Relaxed structures: Pm-3n Mo3Si(110) on C2/m CuAl(001)

3 cells of Mo3Si(110) on 4 of CuAl(001), with [1-11] along [010]; the film is strained by −0.3% and −4.0% in the plane and +1.7% along its normal. The learned potential PET-MAD placed the film on the substrate, for up to three pairs of terminations. DFT then relaxed up to 6 Å on each side of the interface, with the rest of the substrate held and the rest of the film rigid, and the same atoms of each slab alone.

The interface (60 Al, 60 Cu, 72 Mo and 24 Si atoms), relaxed in r2SCAN+rVV10:
216
Lattice="-8.1243 0 0 0 -11.932 0 0 0 43.2" pbc="T T F"
Cu -4.069 -11.642 6.99
Cu -0.007 -11.642 6.99
Al -6.1 -10.246 6.984
Al -2.038 -10.246 6.984
Cu -6.101 -5.676 6.99
Cu -2.038 -5.676 6.99
Al -4.069 -4.28 6.984
Al -0.007 -4.28 6.984
Al -4.068 -7.05 7.13
Al -0.006 -7.05 7.13
Al -6.099 -1.084 7.13
Al -2.037 -1.084 7.13
Cu -4.067 -9.438 8.135
Cu -0.005 -9.438 8.135
Cu -6.098 -3.472 8.135
Cu -2.036 -3.472 8.135
Cu -6.098 -7.894 8.181
Cu -2.036 -7.894 8.181
Cu -4.067 -1.928 8.181
Cu -0.005 -1.928 8.181
Al -4.063 -11.746 9.477
Al 0 -11.746 9.477
Al -6.093 -5.78 9.477
Al -2.031 -5.78 9.477
Al -6.095 -9.725 9.722
Al -2.032 -9.725 9.722
Al -4.064 -3.759 9.722
Al -0.001 -3.759 9.722
Al -4.066 -7.752 9.968
Al -0.004 -7.752 9.968
Al -6.097 -1.786 9.968
Al -2.035 -1.786 9.968
Cu -6.095 -11.608 11.183
Cu -2.033 -11.608 11.183
Cu -4.064 -9.999 11.216
Cu -0.001 -9.999 11.216
Cu -4.064 -5.642 11.183
Cu -0.002 -5.642 11.183
Cu -6.095 -4.033 11.216
Cu -2.033 -4.033 11.216
Al -6.093 -9.248 12.523
Al -2.031 -9.248 12.523
Cu -4.062 -7.804 12.498
Cu 0 -7.804 12.498
Al -6.093 -6.361 12.472
Al -2.031 -6.361 12.472
Al -4.062 -3.282 12.523
Al 0 -3.282 12.523
Cu -6.093 -1.838 12.498
Cu -2.031 -1.838 12.498
Al -4.062 -0.395 12.472
Al 0 -0.395 12.472
Cu -6.093 -11.583 13.776
Cu -2.031 -11.583 13.776
Cu -4.062 -9.945 13.843
Cu 0 -9.945 13.843
Cu -4.062 -5.617 13.776
Cu 0 -5.617 13.776
Cu -6.093 -3.979 13.843
Cu -2.031 -3.979 13.843
Al -4.062 -7.863 15.087
Al 0 -7.863 15.087
Al -6.093 -1.897 15.087
Al -2.031 -1.897 15.087
Al -4.062 -11.819 15.303
Al 0 -11.819 15.303
Al -6.093 -5.853 15.303
Al -2.031 -5.853 15.303
Al -6.093 -9.809 15.518
Al -2.031 -9.809 15.518
Al -4.062 -3.844 15.518
Al 0 -3.844 15.518
Cu -6.093 -7.728 16.762
Cu -2.031 -7.728 16.762
Cu -4.062 -6.09 16.83
Cu 0 -6.09 16.83
Cu -4.062 -1.762 16.762
Cu 0 -1.762 16.762
Cu -6.093 -0.124 16.83
Cu -2.031 -0.124 16.83
Al -6.103 -5.448 17.938
Cu -4.158 -3.853 18.018
Cu -6.096 -9.887 18.086
Cu -2.009 -9.889 18.101
Al -4.074 -8.441 18.106
Al -1.987 -5.299 18.107
Al -2.064 -2.36 18.142
Al -4.082 -11.416 18.152
Al -8.048 -8.396 18.228
Al -6.127 -2.166 18.225
Al -8.114 -11.343 18.255
Cu -8.046 -3.833 18.292
Cu -2.002 -7.646 19.205
Cu -8.055 -6.056 19.435
Cu -4.025 -6.054 19.387
Cu -5.997 -7.518 19.462
Cu -0.168 -1.584 19.525
Cu -2.076 -0.102 19.499
Cu -6.081 -0.037 19.614
Cu -4.109 -1.62 19.751
Al -5.869 -4.079 20.054
Al -3.087 -3.904 20.161
Cu -3.889 -10.796 20.596
Al -1.554 -9.856 20.613
Al -6.051 -9.695 20.553
Al -0.389 -3.94 20.944
Al -3.659 -8.167 20.96
Al -1.91 -6.169 21.088
Cu -6.558 -1.988 21.072
Al -2.059 -1.73 21.444
Al -7.394 -7.234 21.514
Al -4.813 -5.684 21.759
Cu -4.415 -2.889 21.901
Cu -7.807 -9.695 22.034
Al -7.953 -0.231 22.277
Al -4.071 -0.384 22.431
Cu -5.416 -8.195 22.535
Cu -1.36 -8.159 22.498
Cu -6.576 -4.196 22.465
Cu -2.512 -4.235 22.506
Mo -3.251 -9.831 23.196
Mo -5.955 -10.691 23.365
Mo -3.294 -6.731 23.435
Mo -0.481 -5.737 23.367
Mo -0.511 -2.661 23.355
Mo -5.975 -1.792 23.541
Mo -7.383 -8.226 24.321
Mo -5.994 -6.237 24.29
Mo -4.59 -4.256 24.339
Mo -3.224 -2.276 24.321
Mo -1.907 -0.274 24.265
Mo -0.607 -10.228 24.382
Mo -4.586 -8.78 25.028
Mo -4.623 -11.707 25.12
Mo -1.925 -7.738 25.119
Mo -1.877 -4.771 25.087
Mo -7.321 -3.72 25.099
Mo -7.323 -0.735 25.155
Si -6.638 -10.204 25.981
Si -2.627 -10.212 25.984
Si -3.943 -6.26 25.999
Si -8.01 -6.235 25.997
Si -5.275 -2.267 26.032
Si -1.209 -2.272 25.992
Mo -0.564 -11.703 26.9
Mo -0.568 -8.733 26.899
Mo -5.959 -7.751 26.854
Mo -5.974 -4.753 26.874
Mo -3.242 -3.763 26.887
Mo -3.256 -0.773 26.882
Mo -1.909 -6.244 27.746
Mo -4.624 -10.219 27.751
Mo -3.268 -8.234 27.761
Mo -0.548 -4.256 27.762
Mo -7.318 -2.269 27.757
Mo -5.971 -0.274 27.773
Mo -1.909 -10.726 28.64
Mo -7.327 -9.714 28.634
Mo -7.314 -6.754 28.626
Mo -4.622 -5.74 28.632
Mo -4.607 -2.778 28.635
Mo -1.908 -1.763 28.636
Si -5.292 -8.234 29.51
Si -1.229 -8.234 29.511
Si -6.645 -4.257 29.511
Si -2.583 -4.257 29.51
Si -8 -0.28 29.51
Si -3.937 -0.279 29.511
Mo -5.968 -10.722 30.383
Mo -3.264 -9.722 30.387
Mo -3.26 -6.744 30.383
Mo -0.555 -5.744 30.387
Mo -0.552 -2.767 30.383
Mo -5.972 -1.767 30.387
Mo -0.551 -10.223 31.27
Mo -7.322 -8.234 31.264
Mo -5.968 -6.246 31.27
Mo -4.614 -4.257 31.264
Mo -3.26 -2.268 31.27
Mo -1.906 -0.279 31.264
Mo -4.612 -11.71 32.146
Mo -4.617 -8.729 32.15
Mo -1.904 -7.733 32.146
Mo -1.909 -4.752 32.15
Mo -7.321 -3.756 32.146
Mo -7.325 -0.775 32.15
Si -6.642 -10.224 33.015
Si -2.584 -10.214 33.014
Si -8.001 -6.236 33.014
Si -3.934 -6.247 33.015
Si -5.293 -2.259 33.014
Si -1.226 -2.269 33.015
Mo -0.617 -11.665 33.881
Mo -0.489 -8.773 33.878
Mo -6.033 -7.688 33.881
Mo -5.905 -4.795 33.878
Mo -3.325 -3.71 33.881
Mo -3.197 -0.818 33.878
Mo -4.616 -10.219 34.715
Mo -3.262 -8.232 34.703
Mo -1.908 -6.241 34.715
Mo -0.553 -4.254 34.703
Mo -7.325 -2.264 34.715
Mo -5.97 -0.277 34.703
Mo -1.993 -10.645 35.711
Mo -7.232 -9.79 35.71
Mo -7.409 -6.667 35.711
Mo -4.524 -5.812 35.71
Mo -4.701 -2.69 35.711
Mo -1.816 -1.835 35.71
Si -1.194 -8.268 36.298
Si -5.324 -8.19 36.3
Si -6.61 -4.291 36.298
Si -2.616 -4.213 36.3
Si -3.902 -0.313 36.298
Si -8.032 -0.235 36.3

The strained slab of Pm-3n Mo3Si(110) alone (72 Mo and 24 Si atoms), relaxed in r2SCAN+rVV10:
96
Lattice="-8.1243 0 0 0 -11.932 0 0 0 25.92" pbc="T T F"
Mo -6.077 -10.558 6.529
Mo -3.172 -9.892 6.53
Mo -3.369 -6.581 6.529
Mo -0.464 -5.914 6.53
Mo -0.661 -2.603 6.529
Mo -5.88 -1.937 6.53
Mo -7.33 -8.233 7.446
Mo -4.622 -4.255 7.446
Mo -1.914 -0.278 7.446
Mo -0.56 -10.221 7.453
Mo -5.976 -6.243 7.453
Mo -3.268 -2.266 7.453
Mo -4.654 -11.685 8.061
Mo -4.589 -8.758 8.063
Mo -1.946 -7.707 8.061
Mo -1.881 -4.78 8.063
Mo -7.363 -3.73 8.061
Mo -7.297 -0.803 8.063
Si -6.64 -10.222 9.088
Si -2.603 -10.22 9.088
Si -8.019 -6.243 9.088
Si -3.932 -6.245 9.088
Si -5.311 -2.265 9.088
Si -1.224 -2.268 9.088
Mo -0.528 -11.732 9.921
Mo -0.591 -8.71 9.921
Mo -5.944 -7.754 9.921
Mo -6.007 -4.733 9.921
Mo -3.236 -3.777 9.921
Mo -3.299 -0.756 9.921
Mo -4.622 -10.222 10.791
Mo -3.268 -8.233 10.803
Mo -1.913 -6.245 10.791
Mo -0.56 -4.256 10.803
Mo -7.33 -2.267 10.791
Mo -5.976 -0.278 10.803
Mo -1.898 -10.735 11.683
Mo -7.346 -9.707 11.682
Mo -7.314 -6.758 11.683
Mo -4.638 -5.73 11.682
Mo -4.606 -2.78 11.683
Mo -1.93 -1.753 11.682
Si -5.298 -8.234 12.555
Si -1.236 -8.233 12.555
Si -6.652 -4.256 12.555
Si -2.59 -4.256 12.555
Si -8.006 -0.279 12.555
Si -3.944 -0.279 12.555
Mo -5.975 -10.721 13.428
Mo -3.27 -9.721 13.432
Mo -3.267 -6.744 13.428
Mo -0.562 -5.744 13.432
Mo -0.558 -2.766 13.428
Mo -5.978 -1.766 13.432
Mo -0.558 -10.222 14.315
Mo -7.328 -8.233 14.309
Mo -5.974 -6.245 14.315
Mo -4.62 -4.256 14.309
Mo -3.266 -2.268 14.315
Mo -1.912 -0.279 14.309
Mo -4.619 -11.71 15.191
Mo -4.624 -8.729 15.195
Mo -1.911 -7.732 15.191
Mo -1.916 -4.751 15.195
Mo -7.327 -3.755 15.191
Mo -7.332 -0.774 15.195
Si -6.649 -10.223 16.06
Si -2.591 -10.213 16.059
Si -8.007 -6.236 16.059
Si -3.941 -6.246 16.06
Si -5.299 -2.258 16.059
Si -1.233 -2.268 16.06
Mo -0.624 -11.664 16.926
Mo -0.496 -8.772 16.923
Mo -6.04 -7.687 16.926
Mo -5.912 -4.795 16.923
Mo -3.332 -3.71 16.926
Mo -3.204 -0.818 16.923
Mo -3.268 -8.231 17.748
Mo -0.56 -4.254 17.748
Mo -5.976 -0.276 17.748
Mo -4.623 -10.218 17.76
Mo -1.915 -6.241 17.76
Mo -7.331 -2.264 17.76
Mo -1.999 -10.644 18.756
Mo -7.239 -9.789 18.755
Mo -7.416 -6.667 18.756
Mo -4.53 -5.812 18.755
Mo -4.707 -2.689 18.756
Mo -1.822 -1.834 18.755
Si -1.2 -8.267 19.343
Si -5.33 -8.189 19.345
Si -6.617 -4.29 19.343
Si -2.622 -4.212 19.345
Si -3.909 -0.313 19.343
Si -8.039 -0.235 19.345

The interface (60 Al, 60 Cu, 72 Mo and 24 Si atoms), relaxed in r2SCAN+rVV10:
216
Lattice="-8.1243 0 0 0 -11.932 0 0 0 43.2" pbc="T T F"
Cu -4.063 -9.511 6.788
Cu -0.001 -9.511 6.788
Cu -6.097 -7.901 6.835
Cu -2.035 -7.901 6.835
Cu -6.094 -3.545 6.788
Cu -2.032 -3.545 6.788
Cu -4.066 -1.935 6.835
Cu -0.004 -1.935 6.835
Al -4.065 -11.751 7.914
Al -0.003 -11.751 7.914
Al -6.096 -5.785 7.914
Al -2.034 -5.785 7.914
Al -6.095 -9.921 7.986
Al -2.033 -9.921 7.986
Al -4.064 -3.955 7.986
Al -0.002 -3.955 7.986
Al -4.068 -7.672 8.323
Al -0.006 -7.672 8.323
Al -6.099 -1.706 8.323
Al -2.037 -1.706 8.323
Cu -6.095 -11.586 9.654
Cu -2.033 -11.586 9.654
Cu -4.065 -9.973 9.651
Cu -0.002 -9.973 9.651
Cu -4.064 -5.62 9.654
Cu -0.002 -5.62 9.654
Cu -6.096 -4.007 9.651
Cu -2.034 -4.007 9.651
Al -6.094 -9.228 10.927
Al -2.032 -9.228 10.927
Cu -4.065 -7.801 10.916
Cu -0.003 -7.801 10.916
Al -6.094 -6.374 10.874
Al -2.031 -6.374 10.874
Al -4.063 -3.262 10.927
Al -0.001 -3.262 10.927
Cu -6.096 -1.835 10.916
Cu -2.034 -1.835 10.916
Al -4.063 -0.408 10.874
Al 0 -0.408 10.874
Cu -6.093 -11.583 12.181
Cu -2.031 -11.583 12.181
Cu -4.062 -9.945 12.249
Cu 0 -9.945 12.249
Cu -4.062 -5.617 12.181
Cu 0 -5.617 12.181
Cu -6.093 -3.979 12.249
Cu -2.031 -3.979 12.249
Al -4.062 -7.863 13.493
Al 0 -7.863 13.493
Al -6.093 -1.897 13.493
Al -2.031 -1.897 13.493
Al -4.062 -11.819 13.708
Al 0 -11.819 13.708
Al -6.093 -5.853 13.708
Al -2.031 -5.853 13.708
Al -6.093 -9.809 13.924
Al -2.031 -9.809 13.924
Al -4.062 -3.844 13.924
Al 0 -3.844 13.924
Cu -6.093 -7.728 15.168
Cu -2.031 -7.728 15.168
Cu -4.062 -6.09 15.235
Cu 0 -6.09 15.235
Cu -4.062 -1.762 15.168
Cu 0 -1.762 15.168
Cu -6.093 -0.124 15.235
Cu -2.031 -0.124 15.235
Al -4.062 -11.312 16.539
Al 0 -11.312 16.539
Cu -6.093 -9.868 16.513
Cu -2.031 -9.868 16.513
Al -4.062 -8.424 16.487
Al 0 -8.424 16.487
Al -6.093 -5.346 16.539
Al -2.031 -5.346 16.539
Cu -4.062 -3.902 16.513
Cu 0 -3.902 16.513
Al -6.093 -2.458 16.487
Al -2.031 -2.458 16.487
Cu -1.997 -7.671 17.76
Cu -6.097 -7.614 17.758
Cu 0 -6.036 17.848
Cu -0.012 -1.793 17.812
Cu -6.072 -0.194 17.846
Cu -2.068 -0.201 17.84
Cu -4.069 -5.971 17.857
Cu -4.083 -1.794 17.87
Al -6.05 -9.802 18.904
Al -1.961 -9.921 18.988
Al -0.04 -11.796 19.236
Al -3.987 -7.951 19.201
Al -0.082 -3.981 19.191
Al -4.247 -3.864 19.323
Al -4.063 -11.85 19.428
Al -2.044 -5.927 19.49
Al -7.928 -7.609 19.629
Al -5.96 -5.864 19.557
Al -2.246 -1.911 19.722
Al -6.267 -1.769 19.829
Cu -7.997 -9.79 20.52
Cu -3.842 -9.809 20.692
Cu -1.886 -8.151 20.709
Cu -5.737 -8.225 20.937
Cu -6.418 -3.869 21.027
Cu -2.451 -4.226 21.117
Cu -0.526 -2.664 21.195
Al -5.998 -10.787 21.3
Cu -3.812 -6.589 21.256
Cu -4.229 -2.416 21.442
Cu -7.779 -0.484 21.448
Cu -3.713 -11.919 21.878
Al -1.676 -10.397 21.888
Cu -6.684 -6.165 21.9
Al -4.525 -4.666 22.582
Al -0.345 -4.669 22.562
Al -7.331 -8.6 22.687
Al -1.672 -0.908 22.71
Al -3.194 -8.552 22.759
Al -5.743 -0.888 22.783
Mo -2.333 -6.201 23.456
Mo -7.838 -11.077 23.595
Mo -5.016 -10.237 23.631
Mo -2.486 -3.201 23.584
Mo -7.688 -2.318 23.63
Mo -5.2 -7.144 23.657
Mo -2.405 -10.692 24.527
Mo -7.875 -6.68 24.521
Mo -6.488 -4.72 24.522
Mo -1.094 -8.671 24.567
Mo -5.088 -2.762 24.567
Mo -3.715 -0.779 24.564
Mo -3.713 -5.265 25.242
Mo -6.449 -9.202 25.316
Mo -1.082 -4.196 25.285
Mo -0.989 -1.274 25.32
Mo -6.478 -0.201 25.337
Mo -3.793 -8.156 25.352
Si -4.437 -10.68 26.231
Si -0.373 -10.701 26.216
Si -5.801 -6.699 26.231
Si -1.748 -6.678 26.221
Si -3.054 -2.757 26.237
Si -7.139 -2.729 26.242
Mo -2.411 -9.199 27.101
Mo -7.819 -8.201 27.091
Mo -7.826 -5.212 27.085
Mo -5.095 -4.242 27.077
Mo -5.111 -1.242 27.1
Mo -2.39 -0.254 27.1
Mo -6.467 -10.687 27.971
Mo -5.116 -8.7 27.986
Mo -3.759 -6.713 27.969
Mo -2.403 -4.725 27.978
Mo -1.044 -2.735 27.965
Mo -7.812 -0.747 27.994
Mo -3.751 -11.202 28.848
Mo -1.05 -10.183 28.843
Mo -1.046 -7.218 28.846
Mo -6.473 -6.204 28.844
Mo -6.452 -3.249 28.841
Mo -3.758 -2.232 28.848
Si -7.139 -8.702 29.723
Si -3.076 -8.701 29.724
Si -4.431 -4.724 29.723
Si -0.368 -4.724 29.724
Si -5.785 -0.747 29.724
Si -1.723 -0.747 29.723
Mo -7.816 -11.189 30.597
Mo -5.111 -10.189 30.601
Mo -5.107 -7.212 30.597
Mo -2.403 -6.212 30.601
Mo -2.399 -3.234 30.597
Mo -7.819 -2.234 30.601
Mo -2.399 -10.69 31.483
Mo -1.045 -8.701 31.477
Mo -7.815 -6.713 31.483
Mo -6.461 -4.724 31.477
Mo -5.107 -2.736 31.483
Mo -3.753 -0.747 31.477
Mo -6.465 -9.197 32.363
Mo -3.752 -8.2 32.359
Mo -3.757 -5.219 32.363
Mo -1.044 -4.223 32.359
Mo -1.049 -1.242 32.363
Mo -6.46 -0.246 32.359
Si -4.432 -10.681 33.228
Si -0.365 -10.691 33.229
Si -5.782 -6.714 33.229
Si -1.724 -6.704 33.228
Si -7.14 -2.726 33.228
Si -3.074 -2.736 33.229
Mo -2.337 -9.24 34.092
Mo -7.881 -8.155 34.095
Mo -7.753 -5.263 34.092
Mo -5.173 -4.178 34.095
Mo -5.045 -1.285 34.092
Mo -2.464 -0.2 34.095
Mo -6.464 -10.686 34.928
Mo -5.109 -8.699 34.917
Mo -3.756 -6.709 34.928
Mo -2.401 -4.722 34.917
Mo -1.048 -2.731 34.928
Mo -7.817 -0.744 34.917
Mo -3.84 -11.112 35.925
Mo -0.955 -10.257 35.923
Mo -1.132 -7.135 35.925
Mo -6.372 -6.279 35.923
Mo -6.548 -3.157 35.925
Mo -3.663 -2.302 35.923
Si -7.172 -8.657 36.514
Si -3.041 -8.735 36.512
Si -0.333 -4.758 36.512
Si -4.463 -4.68 36.514
Si -5.749 -0.781 36.512
Si -1.755 -0.703 36.514

The interface (60 Al, 60 Cu, 72 Mo and 24 Si atoms), relaxed in r2SCAN+rVV10:
216
Lattice="-8.1243 0 0 0 -11.932 0 0 0 43.2" pbc="T T F"
Al -4.065 -11.887 6.891
Al -0.003 -11.887 6.891
Al -6.099 -9.642 6.9
Al -2.037 -9.642 6.9
Al -6.096 -5.921 6.891
Al -2.034 -5.921 6.891
Al -4.068 -3.676 6.9
Al -0.006 -3.676 6.9
Al -4.069 -7.795 7.256
Al -0.007 -7.795 7.256
Al -6.1 -1.829 7.256
Al -2.038 -1.829 7.256
Cu -6.095 -11.578 8.455
Cu -2.033 -11.578 8.455
Cu -4.065 -9.969 8.492
Cu -0.003 -9.969 8.492
Cu -4.064 -5.612 8.455
Cu -0.002 -5.612 8.455
Cu -6.096 -4.003 8.492
Cu -2.034 -4.003 8.492
Al -6.096 -9.224 9.802
Al -2.033 -9.224 9.802
Cu -4.066 -7.782 9.832
Cu -0.004 -7.782 9.832
Al -6.095 -6.348 9.766
Al -2.033 -6.348 9.766
Al -4.064 -3.258 9.802
Al -0.002 -3.258 9.802
Cu -6.098 -1.816 9.832
Cu -2.035 -1.816 9.832
Al -4.064 -0.382 9.766
Al -0.002 -0.382 9.766
Cu -6.095 -11.566 11.091
Cu -2.033 -11.566 11.091
Cu -4.064 -9.953 11.115
Cu -0.002 -9.953 11.115
Cu -4.064 -5.6 11.091
Cu -0.002 -5.6 11.091
Cu -6.095 -3.987 11.115
Cu -2.033 -3.987 11.115
Al -4.062 -7.863 12.362
Al 0 -7.863 12.362
Al -6.093 -1.897 12.362
Al -2.031 -1.897 12.362
Al -4.062 -11.819 12.578
Al 0 -11.819 12.578
Al -6.093 -5.853 12.578
Al -2.031 -5.853 12.578
Al -6.093 -9.809 12.793
Al -2.031 -9.809 12.793
Al -4.062 -3.844 12.793
Al 0 -3.844 12.793
Cu -6.093 -7.728 14.037
Cu -2.031 -7.728 14.037
Cu -4.062 -1.762 14.037
Cu 0 -1.762 14.037
Cu -4.062 -6.09 14.105
Cu 0 -6.09 14.105
Cu -6.093 -0.124 14.105
Cu -2.031 -0.124 14.105
Al -4.062 -11.312 15.409
Al 0 -11.312 15.409
Cu -6.093 -9.868 15.383
Cu -2.031 -9.868 15.383
Al -4.062 -8.424 15.357
Al 0 -8.424 15.357
Al -6.093 -5.346 15.409
Al -2.031 -5.346 15.409
Cu -4.062 -3.902 15.383
Cu 0 -3.902 15.383
Al -6.093 -2.458 15.357
Al -2.031 -2.458 15.357
Cu -6.093 -7.68 16.661
Cu -2.031 -7.68 16.661
Cu -4.062 -6.043 16.728
Cu 0 -6.043 16.728
Cu -4.062 -1.714 16.661
Cu 0 -1.714 16.661
Cu -6.093 -0.077 16.728
Cu -2.031 -0.077 16.728
Al -4.121 -4.009 17.918
Al -6.007 -9.916 18.013
Al -2.02 -9.88 18.014
Al -0.004 -3.952 17.963
Al -0.026 -11.756 18.196
Al -1.973 -1.935 18.193
Al -4.057 -7.858 18.264
Al -8.104 -7.839 18.256
Al -6.201 -1.768 18.346
Al -4.008 -11.825 18.363
Al -6.087 -5.925 18.495
Al -2.052 -5.856 18.521
Cu -4.069 -2.129 19.3
Cu -7.992 -9.743 19.567
Cu -6.188 -3.775 19.639
Cu -3.985 -9.821 19.669
Cu -0.051 -2.221 19.716
Cu -2.068 -8.062 19.771
Cu -2.168 -3.735 19.821
Cu -5.974 -8.216 19.864
Cu -8.111 -11.915 20.535
Al -0.163 -4.617 20.852
Al -4.297 -4.531 20.892
Al -2.334 -0.806 20.874
Cu -6.273 -5.95 21.09
Al -1.659 -10.096 21.196
Al -8.091 -7.744 21.156
Cu -2.103 -5.92 21.221
Al -4.073 -7.235 21.263
Al -6.325 -10.408 21.567
Cu -4.12 -2.193 21.553
Al -6.582 -1.435 21.738
Cu -4.089 -9.481 22.019
Cu -0.776 -2.498 22.034
Cu -4.527 -11.908 22.568
Cu -5.972 -7.958 22.587
Cu -1.955 -7.977 22.587
Cu -6.945 -3.896 22.64
Cu -2.849 -3.966 22.676
Cu -0.473 -0.013 22.786
Mo -8.001 -6.28 23.398
Mo -7.955 -9.456 23.489
Mo -4.969 -5.534 23.469
Mo -2.469 -1.492 23.63
Mo -2.519 -10.43 23.667
Mo -5.159 -2.381 23.721
Mo -5.221 -9.904 24.445
Mo -3.866 -7.905 24.449
Mo -6.527 -11.889 24.491
Mo -2.42 -5.945 24.456
Mo -0.999 -3.97 24.505
Mo -7.827 -1.969 24.506
Mo -6.568 -7.382 25.146
Mo -1.106 -8.434 25.199
Mo -6.426 -4.49 25.201
Mo -1.112 -11.396 25.314
Mo -3.758 -3.451 25.283
Mo -3.808 -0.466 25.292
Si -7.21 -9.875 26.133
Si -0.381 -5.953 26.136
Si -4.48 -5.935 26.143
Si -3.151 -9.881 26.163
Si -5.822 -1.968 26.212
Si -1.748 -1.954 26.174
Mo -5.159 -11.388 27.047
Mo -5.191 -8.397 26.997
Mo -2.441 -7.418 27.017
Mo -2.426 -4.444 27.04
Mo -7.822 -3.469 27.033
Mo -7.861 -0.454 27.059
Mo -2.442 -11.89 27.928
Mo -1.094 -9.898 27.908
Mo -7.865 -7.916 27.901
Mo -6.499 -5.934 27.9
Mo -5.133 -3.949 27.928
Mo -3.784 -1.954 27.923
Mo -6.505 -10.407 28.792
Mo -3.813 -9.388 28.777
Mo -3.785 -6.439 28.784
Mo -1.085 -5.426 28.79
Mo -1.071 -2.463 28.79
Mo -6.503 -1.446 28.799
Si -4.47 -11.895 29.663
Si -0.407 -11.895 29.664
Si -5.824 -7.918 29.664
Si -1.762 -7.918 29.663
Si -7.178 -3.941 29.663
Si -3.115 -3.94 29.664
Mo -2.438 -10.405 30.536
Mo -7.858 -9.405 30.54
Mo -7.854 -6.428 30.536
Mo -5.15 -5.428 30.54
Mo -5.146 -2.451 30.536
Mo -2.442 -1.451 30.54
Mo -6.5 -11.895 31.417
Mo -5.146 -9.907 31.423
Mo -3.792 -7.918 31.417
Mo -2.438 -5.929 31.423
Mo -1.084 -3.94 31.417
Mo -7.854 -1.952 31.423
Mo -1.083 -11.394 32.299
Mo -1.087 -8.413 32.303
Mo -6.499 -7.417 32.299
Mo -6.504 -4.436 32.303
Mo -3.791 -3.44 32.299
Mo -3.796 -0.458 32.303
Si -7.179 -9.897 33.167
Si -3.112 -9.908 33.168
Si -4.471 -5.92 33.167
Si -0.404 -5.93 33.168
Si -5.821 -1.953 33.168
Si -1.763 -1.943 33.167
Mo -5.211 -11.349 34.034
Mo -5.084 -8.457 34.031
Mo -2.503 -7.371 34.034
Mo -2.376 -4.479 34.031
Mo -7.92 -3.394 34.034
Mo -7.792 -0.502 34.031
Mo -2.44 -11.893 34.856
Mo -1.087 -9.902 34.868
Mo -7.856 -7.915 34.856
Mo -6.503 -5.925 34.868
Mo -5.148 -3.938 34.856
Mo -3.795 -1.948 34.868
Mo -6.587 -10.328 35.864
Mo -3.702 -9.473 35.863
Mo -3.879 -6.351 35.864
Mo -0.994 -5.496 35.863
Mo -1.171 -2.374 35.864
Mo -6.41 -1.519 35.863
Si -4.502 -11.851 36.453
Si -0.372 -11.929 36.452
Si -5.788 -7.952 36.452
Si -1.794 -7.874 36.453
Si -3.08 -3.974 36.452
Si -7.21 -3.896 36.453
